Relaxed structures from a DFT study of H on N's site at the threading edge (a-type) dislocation in GaN (P63mc)

They can include metastable forms and reference structures, such as a clean host or a free molecule. Learned potentials proposed many of the starting structures, and made any amorphous part.

The defect in the perfect supercell (Ga336HN335, charge -2), relaxed in r2SCAN:
672
Lattice="17.5099 -19.2996 0 20.6935 19.2996 0 0 0 10.3674" pbc="T T T"
Ga 22.198 -14.699 0.001
Ga 11.156 -11.949 0.003
Ga 14.326 -11.919 0.009
Ga 17.51 -11.885 0.003
Ga 20.693 -11.92 0.01
Ga 23.864 -11.947 0.004
Ga 12.731 -9.174 0.003
Ga 15.913 -9.162 0.006
Ga 19.108 -9.162 0.006
Ga 22.289 -9.174 0.004
Ga 25.465 -9.188 0
Ga 14.322 -6.417 0.002
Ga 17.51 -6.416 0.002
Ga 20.698 -6.417 0.002
Ga 23.881 -6.423 0
Ga 15.916 -3.664 0
Ga 19.103 -3.664 0
Ga 22.29 -3.666 -0.001
Ga 33.516 4.6 -0.001
Ga 9.54 7.352 -0.001
Ga 16.173 -14.61 0.055
Ga 18.848 -14.614 0.06
N 17.511 -17.446 1.883
N 7.96 -6.432 1.948
N 30.244 -6.434 1.948
N 6.366 -3.676 1.944
N 9.548 -3.67 1.949
N 28.656 -3.674 1.948
N 31.838 -3.678 1.944
N 1.592 -0.934 1.926
N 4.771 -0.918 1.94
N 7.953 -0.914 1.947
N 11.137 -0.913 1.95
N 27.067 -0.916 1.949
N 30.251 -0.917 1.946
N 33.434 -0.92 1.939
N 36.613 -0.935 1.925
N 3.182 1.847 1.936
N 6.358 1.843 1.949
N 25.477 1.839 1.95
N 28.663 1.839 1.949
N 31.847 1.84 1.948
N 35.023 1.845 1.935
N 14.32 4.595 1.95
N 17.508 4.594 1.949
N 20.696 4.593 1.949
N 23.885 4.593 1.949
N 27.073 4.593 1.95
N 15.914 7.348 1.948
N 19.102 7.347 1.947
N 22.29 7.346 1.948
N 25.477 7.347 1.949
N 14.323 10.105 1.948
N 17.509 10.101 1.946
N 20.695 10.1 1.945
N 23.882 10.101 1.946
N 27.067 10.105 1.948
N 15.917 12.858 1.944
N 19.102 12.855 1.942
N 22.288 12.855 1.942
N 25.472 12.859 1.945
N 17.51 15.612 1.939
N 20.694 15.608 1.935
N 23.879 15.613 1.939
N 15.91 -14.673 2.016
N 19.11 -14.673 2.019
N 22.271 -14.698 1.952
N 11.152 -11.944 1.956
N 14.327 -11.927 1.964
N 17.511 -11.92 1.963
N 20.693 -11.927 1.965
N 23.869 -11.943 1.957
N 9.555 -9.188 1.952
N 12.733 -9.178 1.956
N 15.917 -9.171 1.959
N 19.104 -9.171 1.96
N 22.287 -9.177 1.958
N 25.466 -9.186 1.954
N 11.141 -6.425 1.952
N 14.324 -6.42 1.955
N 17.51 -6.419 1.956
N 20.697 -6.42 1.956
N 23.88 -6.425 1.954
N 27.061 -6.43 1.951
N 12.731 -3.667 1.952
N 15.917 -3.666 1.953
N 19.103 -3.666 1.953
N 22.289 -3.668 1.953
N 25.473 -3.671 1.951
N 14.323 -0.912 1.951
N 17.509 -0.913 1.952
N 20.696 -0.914 1.951
N 23.882 -0.915 1.951
N 9.542 1.842 1.95
N 12.728 1.842 1.95
N 15.915 1.841 1.95
N 19.103 1.84 1.95
N 22.29 1.84 1.95
N 7.944 4.598 1.952
N 11.131 4.596 1.951
N 30.26 4.595 1.951
N 33.443 4.601 1.951
N 9.542 7.353 1.953
N 12.728 7.35 1.95
N 28.662 7.35 1.951
N 11.139 10.109 1.95
Ga 1.602 0.911 2.545
Ga 36.603 0.911 2.545
Ga 14.336 -15.616 2.589
Ga 17.51 -15.602 2.585
Ga 20.685 -15.615 2.591
Ga 12.745 -12.862 2.596
Ga 22.275 -12.861 2.598
Ga 15.919 -12.837 2.613
Ga 19.101 -12.836 2.615
Ga 11.147 -10.106 2.593
Ga 14.326 -10.093 2.599
Ga 17.51 -10.087 2.6
Ga 20.695 -10.092 2.599
Ga 23.873 -10.104 2.594
Ga 27.056 -10.108 2.591
Ga 28.651 -7.352 2.588
Ga 9.553 -7.35 2.589
Ga 12.733 -7.341 2.593
Ga 15.917 -7.336 2.596
Ga 19.103 -7.336 2.596
Ga 22.287 -7.341 2.595
Ga 25.469 -7.348 2.591
Ga 4.779 -4.603 2.582
Ga 7.958 -4.594 2.586
Ga 11.14 -4.588 2.59
Ga 14.324 -4.584 2.592
Ga 17.51 -4.582 2.593
Ga 20.696 -4.584 2.593
Ga 23.88 -4.587 2.591
Ga 27.063 -4.592 2.589
Ga 30.246 -4.596 2.585
Ga 3.187 -1.849 2.575
Ga 6.363 -1.837 2.582
Ga 9.545 -1.833 2.587
Ga 12.73 -1.83 2.59
Ga 15.916 -1.829 2.591
Ga 19.103 -1.829 2.591
Ga 22.289 -1.831 2.59
Ga 25.475 -1.833 2.589
Ga 28.659 -1.836 2.587
Ga 31.841 -1.839 2.582
Ga 35.019 -1.849 2.575
Ga 4.767 0.921 2.58
Ga 7.949 0.924 2.587
Ga 11.134 0.925 2.589
Ga 14.321 0.925 2.589
Ga 17.509 0.925 2.59
Ga 20.696 0.924 2.589
Ga 23.884 0.923 2.589
Ga 27.07 0.922 2.588
Ga 30.255 0.921 2.586
Ga 33.438 0.92 2.58
Ga 6.35 3.682 2.588
Ga 9.537 3.68 2.589
Ga 12.725 3.679 2.589
Ga 15.914 3.678 2.588
Ga 19.102 3.678 2.588
Ga 22.291 3.677 2.588
Ga 25.479 3.677 2.588
Ga 28.667 3.677 2.588
Ga 31.855 3.68 2.587
Ga 7.949 6.436 2.593
Ga 11.134 6.434 2.59
Ga 14.321 6.433 2.588
Ga 17.508 6.431 2.587
Ga 20.696 6.431 2.587
Ga 23.884 6.431 2.587
Ga 27.07 6.431 2.588
Ga 30.256 6.433 2.591
Ga 12.73 9.188 2.588
Ga 15.915 9.186 2.586
Ga 19.102 9.184 2.585
Ga 22.289 9.184 2.585
Ga 25.475 9.185 2.586
Ga 28.659 9.188 2.589
Ga 14.324 11.943 2.585
Ga 17.509 11.939 2.583
Ga 20.695 11.938 2.582
Ga 23.881 11.939 2.583
Ga 27.065 11.943 2.586
Ga 15.917 14.697 2.582
Ga 19.102 14.692 2.577
Ga 22.288 14.693 2.578
Ga 20.694 17.447 2.569
N 14.331 -15.628 4.548
N 17.51 -15.644 4.545
N 20.689 -15.627 4.55
N 11.149 -10.108 4.546
N 23.873 -10.106 4.548
N 27.056 -10.108 4.544
N 9.554 -7.351 4.543
N 28.65 -7.352 4.541
N 12.735 -7.344 4.546
N 15.918 -7.339 4.548
N 19.103 -7.338 4.549
N 22.286 -7.343 4.548
N 25.468 -7.349 4.545
N 4.78 -4.604 4.534
N 7.96 -4.595 4.539
N 11.141 -4.589 4.543
N 14.325 -4.585 4.545
N 17.51 -4.583 4.546
N 20.695 -4.585 4.546
N 23.879 -4.589 4.544
N 27.063 -4.593 4.542
N 30.245 -4.597 4.538
N 3.189 -1.853 4.526
N 35.016 -1.853 4.526
N 6.365 -1.839 4.535
N 9.547 -1.833 4.54
N 12.73 -1.83 4.543
N 15.916 -1.829 4.544
N 19.102 -1.829 4.544
N 22.289 -1.831 4.543
N 25.474 -1.834 4.542
N 28.658 -1.837 4.54
N 31.839 -1.841 4.535
N 1.608 0.895 4.489
N 4.77 0.917 4.535
N 7.951 0.923 4.54
N 11.135 0.925 4.542
N 14.321 0.925 4.543
N 17.509 0.925 4.543
N 20.696 0.924 4.543
N 23.883 0.923 4.542
N 27.069 0.922 4.541
N 30.254 0.92 4.54
N 33.435 0.916 4.534
N 36.597 0.894 4.489
N 6.353 3.681 4.545
N 9.539 3.68 4.543
N 12.726 3.68 4.542
N 15.914 3.679 4.542
N 19.102 3.678 4.541
N 22.29 3.678 4.541
N 25.478 3.677 4.541
N 28.666 3.677 4.542
N 31.852 3.678 4.543
N 7.95 6.436 4.546
N 11.135 6.434 4.543
N 14.321 6.433 4.541
N 17.508 6.432 4.54
N 20.696 6.431 4.54
N 23.883 6.431 4.54
N 27.07 6.432 4.542
N 30.255 6.433 4.545
N 12.729 9.189 4.541
N 15.915 9.186 4.539
N 19.102 9.185 4.538
N 22.289 9.185 4.538
N 25.475 9.186 4.539
N 28.66 9.188 4.542
N 14.323 11.942 4.538
N 17.508 11.939 4.536
N 20.695 11.938 4.535
N 23.881 11.939 4.536
N 27.066 11.943 4.539
N 15.915 14.695 4.534
N 19.101 14.692 4.53
N 22.288 14.692 4.53
N 20.694 17.445 4.52
N 12.744 -12.867 4.551
N 15.924 -12.853 4.566
N 19.097 -12.853 4.568
N 22.277 -12.865 4.553
N 14.329 -10.1 4.551
N 17.511 -10.093 4.553
N 20.692 -10.099 4.553
Ga 17.51 -17.514 5.089
Ga 15.92 -14.701 5.165
Ga 19.099 -14.701 5.166
Ga 22.272 -14.704 5.195
Ga 11.152 -11.946 5.186
Ga 14.329 -11.938 5.195
Ga 17.51 -11.929 5.202
Ga 20.691 -11.937 5.196
Ga 23.869 -11.945 5.187
Ga 9.556 -9.19 5.183
Ga 12.736 -9.182 5.187
Ga 15.918 -9.176 5.19
Ga 19.102 -9.176 5.19
Ga 22.284 -9.182 5.188
Ga 25.465 -9.187 5.184
Ga 7.961 -6.433 5.179
Ga 11.142 -6.427 5.183
Ga 14.325 -6.422 5.185
Ga 17.51 -6.421 5.187
Ga 20.695 -6.422 5.186
Ga 23.878 -6.427 5.184
Ga 27.06 -6.431 5.181
Ga 30.243 -6.435 5.178
Ga 6.367 -3.678 5.175
Ga 9.549 -3.672 5.179
Ga 12.732 -3.668 5.182
Ga 15.917 -3.667 5.184
Ga 19.103 -3.667 5.184
Ga 22.288 -3.668 5.183
Ga 25.472 -3.671 5.181
Ga 28.655 -3.675 5.179
Ga 31.838 -3.679 5.175
Ga 1.595 -0.938 5.152
Ga 4.773 -0.921 5.171
Ga 7.954 -0.916 5.178
Ga 11.137 -0.913 5.181
Ga 14.323 -0.912 5.182
Ga 17.509 -0.912 5.182
Ga 20.696 -0.913 5.182
Ga 23.882 -0.914 5.181
Ga 27.067 -0.916 5.18
Ga 30.251 -0.918 5.177
Ga 33.432 -0.922 5.171
Ga 36.61 -0.938 5.153
Ga 3.177 1.835 5.171
Ga 6.358 1.841 5.178
Ga 9.542 1.842 5.181
Ga 12.728 1.842 5.181
Ga 15.915 1.842 5.181
Ga 19.102 1.841 5.181
Ga 22.29 1.841 5.181
Ga 25.477 1.84 5.18
Ga 28.663 1.84 5.18
Ga 31.847 1.839 5.178
Ga 35.027 1.835 5.17
Ga 7.945 4.597 5.184
Ga 11.132 4.596 5.182
Ga 14.32 4.596 5.181
Ga 17.508 4.595 5.18
Ga 20.696 4.594 5.179
Ga 23.885 4.594 5.18
Ga 27.073 4.594 5.181
Ga 30.259 4.595 5.183
Ga 33.442 4.595 5.194
Ga 15.915 7.349 5.179
Ga 19.102 7.348 5.178
Ga 22.29 7.347 5.178
Ga 25.477 7.348 5.179
Ga 9.543 7.353 5.183
Ga 12.728 7.351 5.181
Ga 28.662 7.35 5.181
Ga 11.139 10.109 5.181
Ga 14.323 10.105 5.178
Ga 17.509 10.102 5.176
Ga 20.695 10.101 5.176
Ga 23.882 10.102 5.176
Ga 27.067 10.105 5.179
Ga 15.916 12.858 5.175
Ga 19.102 12.855 5.172
Ga 22.288 12.855 5.172
Ga 25.473 12.858 5.175
Ga 17.509 15.61 5.169
Ga 20.695 15.607 5.165
Ga 23.88 15.61 5.169
N 17.511 -17.574 7.005
N 15.947 -14.71 7.14
N 19.071 -14.711 7.142
N 11.156 -11.947 7.139
N 14.337 -11.943 7.144
N 17.51 -11.929 7.148
N 20.683 -11.943 7.146
N 23.865 -11.946 7.141
N 9.557 -9.19 7.136
N 12.738 -9.184 7.139
N 15.917 -9.176 7.141
N 19.103 -9.176 7.142
N 22.283 -9.183 7.141
N 25.464 -9.188 7.138
N 7.961 -6.433 7.132
N 11.143 -6.427 7.135
N 14.325 -6.422 7.138
N 17.51 -6.421 7.139
N 20.696 -6.422 7.139
N 23.878 -6.427 7.137
N 27.06 -6.431 7.135
N 30.243 -6.435 7.131
N 6.367 -3.677 7.129
N 9.549 -3.671 7.133
N 12.732 -3.668 7.135
N 15.917 -3.667 7.137
N 19.103 -3.667 7.137
N 22.289 -3.669 7.136
N 25.472 -3.672 7.135
N 28.655 -3.674 7.132
N 31.837 -3.679 7.128
N 1.598 -0.955 7.105
N 36.607 -0.955 7.106
N 4.772 -0.92 7.125
N 7.953 -0.915 7.131
N 11.137 -0.913 7.134
N 14.323 -0.913 7.135
N 17.509 -0.913 7.135
N 20.696 -0.914 7.135
N 23.882 -0.915 7.134
N 27.067 -0.916 7.133
N 30.251 -0.918 7.13
N 33.433 -0.922 7.125
N 3.169 1.838 7.127
N 6.354 1.842 7.132
N 9.54 1.842 7.134
N 12.727 1.841 7.134
N 15.915 1.841 7.134
N 19.103 1.84 7.134
N 22.29 1.839 7.134
N 25.478 1.839 7.133
N 28.664 1.839 7.133
N 31.851 1.84 7.131
N 35.036 1.837 7.127
N 7.938 4.596 7.139
N 11.129 4.596 7.136
N 14.319 4.595 7.134
N 17.508 4.593 7.133
N 20.697 4.593 7.133
N 23.886 4.592 7.133
N 27.075 4.593 7.134
N 30.266 4.593 7.138
N 12.727 7.35 7.134
N 15.914 7.348 7.132
N 19.102 7.346 7.131
N 22.29 7.346 7.131
N 25.478 7.347 7.132
N 28.664 7.349 7.135
N 9.541 7.352 7.136
N 11.138 10.108 7.134
N 14.322 10.104 7.131
N 17.508 10.1 7.129
N 20.695 10.099 7.128
N 23.882 10.1 7.13
N 27.068 10.104 7.132
N 15.915 12.856 7.128
N 19.101 12.852 7.125
N 22.288 12.852 7.125
N 25.474 12.856 7.128
N 17.507 15.605 7.121
N 20.694 15.6 7.118
N 23.881 15.605 7.121
N 22.253 -14.706 7.151
N 33.461 4.592 7.15
Ga 17.508 -15.737 7.586
Ga 1.595 0.878 7.732
Ga 36.611 0.879 7.733
Ga 20.695 17.437 7.748
Ga 14.365 -15.624 7.801
Ga 20.655 -15.624 7.802
Ga 12.749 -12.864 7.783
Ga 15.931 -12.858 7.794
Ga 19.088 -12.859 7.795
Ga 22.271 -12.863 7.785
Ga 11.15 -10.108 7.777
Ga 14.33 -10.102 7.783
Ga 17.51 -10.09 7.784
Ga 20.69 -10.102 7.784
Ga 23.871 -10.106 7.779
Ga 27.055 -10.109 7.775
Ga 9.554 -7.351 7.773
Ga 28.65 -7.353 7.772
Ga 12.735 -7.345 7.777
Ga 15.917 -7.338 7.779
Ga 19.103 -7.338 7.779
Ga 22.285 -7.344 7.778
Ga 25.468 -7.349 7.775
Ga 4.781 -4.606 7.765
Ga 7.959 -4.595 7.77
Ga 11.141 -4.589 7.773
Ga 14.324 -4.585 7.776
Ga 17.51 -4.584 7.777
Ga 20.696 -4.585 7.776
Ga 23.88 -4.589 7.775
Ga 27.063 -4.593 7.772
Ga 30.245 -4.596 7.769
Ga 3.19 -1.859 7.755
Ga 35.015 -1.859 7.755
Ga 6.364 -1.838 7.767
Ga 9.545 -1.833 7.771
Ga 12.73 -1.83 7.773
Ga 15.916 -1.829 7.774
Ga 19.103 -1.83 7.775
Ga 22.289 -1.831 7.774
Ga 25.474 -1.833 7.773
Ga 28.659 -1.836 7.77
Ga 31.841 -1.839 7.766
Ga 4.763 0.92 7.767
Ga 7.947 0.924 7.771
Ga 11.133 0.925 7.772
Ga 14.321 0.925 7.773
Ga 17.508 0.925 7.773
Ga 20.696 0.924 7.773
Ga 23.884 0.923 7.772
Ga 27.071 0.922 7.772
Ga 30.258 0.922 7.77
Ga 33.442 0.919 7.766
Ga 6.341 3.679 7.78
Ga 9.534 3.679 7.775
Ga 12.724 3.679 7.773
Ga 15.913 3.678 7.772
Ga 19.102 3.678 7.772
Ga 22.291 3.677 7.772
Ga 25.48 3.677 7.772
Ga 28.671 3.677 7.774
Ga 31.863 3.677 7.779
Ga 7.947 6.435 7.777
Ga 11.133 6.434 7.774
Ga 14.32 6.432 7.772
Ga 17.508 6.431 7.771
Ga 20.696 6.43 7.77
Ga 23.884 6.43 7.771
Ga 27.072 6.431 7.772
Ga 30.258 6.432 7.775
Ga 12.729 9.188 7.772
Ga 15.915 9.185 7.77
Ga 19.102 9.184 7.768
Ga 22.289 9.183 7.769
Ga 25.476 9.185 7.77
Ga 28.66 9.187 7.773
Ga 14.323 11.941 7.769
Ga 17.508 11.938 7.766
Ga 20.695 11.936 7.765
Ga 23.882 11.937 7.766
Ga 27.066 11.941 7.769
Ga 15.915 14.693 7.764
Ga 19.1 14.688 7.76
Ga 22.289 14.689 7.76
H 17.518 -16.403 9.132
N 12.752 -12.861 9.734
N 22.269 -12.859 9.736
N 15.915 -12.784 9.733
N 19.105 -12.787 9.734
N 11.148 -10.108 9.73
N 14.322 -10.08 9.734
N 17.511 -10.055 9.733
N 20.698 -10.08 9.735
N 23.873 -10.106 9.732
N 27.055 -10.109 9.728
N 9.553 -7.35 9.726
N 28.651 -7.352 9.725
N 12.732 -7.337 9.729
N 15.916 -7.327 9.731
N 19.105 -7.327 9.732
N 22.289 -7.337 9.73
N 25.469 -7.349 9.728
N 4.783 -4.608 9.717
N 7.959 -4.593 9.723
N 11.139 -4.586 9.726
N 14.323 -4.58 9.728
N 17.51 -4.579 9.729
N 20.697 -4.58 9.729
N 23.881 -4.586 9.728
N 27.064 -4.592 9.726
N 30.246 -4.595 9.722
N 3.197 -1.865 9.708
N 35.01 -1.864 9.708
N 6.362 -1.834 9.72
N 9.544 -1.831 9.724
N 12.729 -1.828 9.726
N 15.916 -1.827 9.727
N 19.103 -1.827 9.728
N 22.29 -1.829 9.727
N 25.476 -1.832 9.726
N 28.66 -1.834 9.724
N 31.843 -1.836 9.72
N 1.617 0.854 9.692
N 4.752 0.932 9.72
N 7.942 0.928 9.725
N 11.131 0.927 9.726
N 14.32 0.927 9.726
N 17.508 0.926 9.726
N 20.697 0.925 9.726
N 23.885 0.924 9.726
N 27.074 0.924 9.725
N 30.263 0.925 9.724
N 33.453 0.93 9.719
N 36.593 0.857 9.693
N 6.311 3.687 9.733
N 9.524 3.682 9.728
N 12.721 3.681 9.726
N 15.912 3.68 9.726
N 19.102 3.679 9.725
N 22.292 3.678 9.725
N 25.483 3.678 9.726
N 28.68 3.679 9.727
N 31.894 3.685 9.732
N 7.945 6.436 9.729
N 11.132 6.434 9.727
N 14.319 6.433 9.725
N 17.507 6.432 9.724
N 20.696 6.431 9.723
N 23.884 6.431 9.724
N 27.072 6.431 9.725
N 30.259 6.432 9.728
N 12.729 9.188 9.725
N 15.914 9.186 9.723
N 19.101 9.184 9.722
N 22.289 9.184 9.722
N 25.476 9.185 9.723
N 28.66 9.187 9.726
N 14.322 11.941 9.722
N 17.507 11.938 9.719
N 20.695 11.937 9.718
N 23.882 11.937 9.72
N 27.067 11.941 9.722
N 15.913 14.692 9.717
N 19.099 14.688 9.714
N 22.29 14.688 9.714
N 20.695 17.433 9.702
N 14.48 -15.589 9.751
N 20.541 -15.589 9.752
Ga 17.515 -17.616 10.312
Ga 1.604 -0.973 10.344
Ga 36.602 -0.971 10.344
Ga 20.695 15.598 10.349
Ga 9.556 -9.19 10.366
Ga 7.96 -6.433 10.362
Ga 11.14 -6.424 10.366
Ga 27.061 -6.43 10.365
Ga 30.244 -6.434 10.362
Ga 6.366 -3.675 10.358
Ga 9.547 -3.669 10.363
Ga 12.73 -3.665 10.366
Ga 25.474 -3.67 10.365
Ga 28.656 -3.673 10.362
Ga 31.839 -3.676 10.358
Ga 4.768 -0.913 10.354
Ga 7.951 -0.912 10.361
Ga 11.135 -0.911 10.364
Ga 14.322 -0.911 10.365
Ga 17.509 -0.911 10.366
Ga 20.696 -0.912 10.366
Ga 23.883 -0.913 10.365
Ga 27.069 -0.915 10.363
Ga 30.254 -0.915 10.361
Ga 33.437 -0.914 10.353
Ga 6.346 1.847 10.363
Ga 9.536 1.844 10.364
Ga 12.725 1.843 10.365
Ga 15.914 1.842 10.365
Ga 19.102 1.842 10.364
Ga 22.291 1.841 10.364
Ga 25.48 1.841 10.364
Ga 28.669 1.841 10.363
Ga 31.859 1.844 10.362
Ga 3.153 1.862 10.352
Ga 35.053 1.862 10.351
Ga 7.922 4.597 10.366
Ga 11.124 4.596 10.365
Ga 14.317 4.595 10.364
Ga 17.507 4.595 10.363
Ga 20.697 4.594 10.363
Ga 23.887 4.594 10.363
Ga 27.08 4.594 10.364
Ga 30.282 4.595 10.365
Ga 15.914 7.348 10.363
Ga 19.102 7.347 10.362
Ga 22.29 7.347 10.362
Ga 25.478 7.347 10.363
Ga 28.665 7.348 10.365
Ga 12.726 7.35 10.364
Ga 11.138 10.109 10.364
Ga 14.322 10.104 10.362
Ga 17.508 10.101 10.36
Ga 20.695 10.1 10.359
Ga 23.882 10.101 10.36
Ga 27.068 10.104 10.363
Ga 15.915 12.856 10.359
Ga 19.101 12.852 10.356
Ga 22.288 12.852 10.356
Ga 25.474 12.856 10.359
Ga 17.505 15.603 10.354
Ga 23.885 15.602 10.354
